Relaxed structures: I41/amd Mo2N(001) on F-43m NbFeSb(100)

2 cells of Mo2N(001) on 2 of NbFeSb(100), with [1-10] along [001]; the film is strained by −1.8% and −1.8% in the plane and +4.1% along its normal. The learned potential PET-MAD placed the film on the substrate, for up to three pairs of terminations. DFT then relaxed up to 6 Å on each side of the interface, with the rest of the substrate held and the rest of the film rigid, and the same atoms of each slab alone.

The strained slab of I41/amd Mo2N(001) alone (24 Mo and 12 N atoms), relaxed in r2SCAN+rVV10:
36
Lattice="4.1792 4.1792 0 -4.1792 4.1792 0 0 0 24" pbc="T T F"
N -0.028 2.09 6.647
N -0.028 6.269 6.647
Mo 2.062 2.082 6.969
Mo -0.024 4.178 7.031
Mo 4.155 4.179 7.031
Mo 2.062 6.262 6.969
Mo -2.114 4.178 8.688
Mo 2.065 4.178 8.688
Mo -0.027 2.091 8.844
Mo -0.027 6.27 8.845
N 2.063 2.088 9.008
N 2.063 6.267 9.008
N -2.117 4.178 10.841
N 2.062 4.178 10.841
Mo -0.027 4.178 11.008
Mo 4.152 4.178 11.008
Mo 2.061 2.088 11.157
Mo 2.061 6.267 11.157
Mo -0.029 2.091 12.876
Mo -0.029 6.27 12.876
Mo -2.115 4.174 12.959
Mo 2.064 4.174 12.959
N -0.028 4.18 13.136
N 4.151 4.18 13.136
N -0.031 2.088 14.99
N -0.031 6.267 14.99
Mo 2.059 2.093 15.125
Mo 2.059 6.272 15.125
Mo -0.034 4.18 15.261
Mo 4.145 4.18 15.261
Mo -0.028 2.083 17.007
Mo -2.112 4.186 16.986
Mo 2.067 4.186 16.986
Mo -0.028 6.262 17.007
N 2.057 2.097 17.332
N 2.057 6.276 17.332
